Computed properties of WPd7Pt (Imm2)

This crystal was derived from WPt8 (I4/mmm; itself a constructed crystal) by replacing 87.5% of the Pt by Pd in an ordered pattern.

Structure relaxed by r2SCAN in the program VASP. Relaxed separately: PBEsol (VASP) and the machine-learned potential PET-OMAD-S.

Computing times, on virtual CPUs of a shared Intel Xeon server
Method | k-points | One run
r2SCAN (VASP) | 9×9×9 | not given
r2SCAN (GPAW) | 9×9×9 | 8.7 min on 8 CPUs
PBEsol (VASP) | 9×9×9 | not given
mBEEF (VASP) | 9×9×9 | not given
PET-OMAD-S | n/a | under 1 s on 1 CPU
One run is the wall time to compute the 9-atom cell from scratch, at fixed geometry with those k-points, plus any analysis of its bands, orbitals and charges, which differs between methods.

The density of states is a broadened average over interpolated bands, and can be 20% or more from the value at the Fermi level itself.

The crystal is orthorhombic, Imm2 (No. 44), with a = 3.930 Å, b = 8.272 Å, c = 8.284 Å. Its sites are W 2a (0, 0, 0.997); Pd 4d (0, 0.337, 0.339), 4d (0, 0.339, 0.662), 4d (0, 0.328, 0.001), 2a (0, 0, 0.328); Pt 2a (0, 0, 0.674).

Property | r2SCAN | PBEsol | PET-OMAD-S
Formation energy (eV/atom) | −0.133 | −0.157 | −0.167
Volume per atom (Å³) | 14.96 | 14.58 | 14.57
Bulk modulus (GPa) | n/a | n/a | 219
Density of states within 0.4 eV of E_F (states/eV per atom) | 0.75 | 0.79 | n/a

It has no band gap in r2SCAN, and the states at the Fermi level are mainly Pd d.

At 0 K, PET-OMAD-S finds no imaginary vibration in a supercell of 72 atoms. Its r2SCAN energy of mixing from WPt8 and WPd8 in the I4/mmm structure is −8 meV/atom.